Relaxed structures from a DFT study of the gas-phase abstraction Ru(cymene)(tmm) + H → Ru(cyclo[C(C(CH3)2)CHCHC(CH3)CHCH])(tmm) + H2; cymene: p-cymene, tmm: trimethylenemethane

They can include metastable forms and fragments. Learned potentials proposed many of the starting structures.

The reactants' complex (14 C, 21 H and 1 Ru atoms, doublet), relaxed in ωB97X-D3(BJ):
36
pbc="F F F"
Ru 0.389 0.252 0.841
C 2.219 1.035 1.678
H 3.013 1.245 0.954
H 2.084 1.791 2.459
C 1.937 -0.335 2.002
C 1.978 -1.217 0.867
H 2.766 -1.067 0.122
H 1.661 -2.255 1.01
C 0.772 -0.509 2.824
H 0.418 -1.527 3.015
H 0.597 0.207 3.634
C -2.045 2.1 2.28
H -2.139 1.38 3.106
H -1.4 2.924 2.617
H -3.046 2.512 2.07
C -1.471 1.435 1.057
C -1.785 0.069 0.746
H -2.42 -0.498 1.43
C -1.251 -0.575 -0.39
H -1.487 -1.623 -0.569
C -0.328 0.115 -1.245
C 0.286 -0.546 -2.467
H 1.291 -0.106 -2.581
C -0.541 -0.187 -3.711
H -0.09 -0.619 -4.619
H -0.611 0.904 -3.846
H -1.566 -0.582 -3.62
C 0.451 -2.06 -2.335
H -0.524 -2.575 -2.346
H 1.033 -2.453 -3.184
H 0.971 -2.322 -1.403
C -0.018 1.464 -0.956
H 0.704 1.996 -1.577
C -0.573 2.106 0.197
H -0.256 3.121 0.446
H -1.02 -3.601 1.495
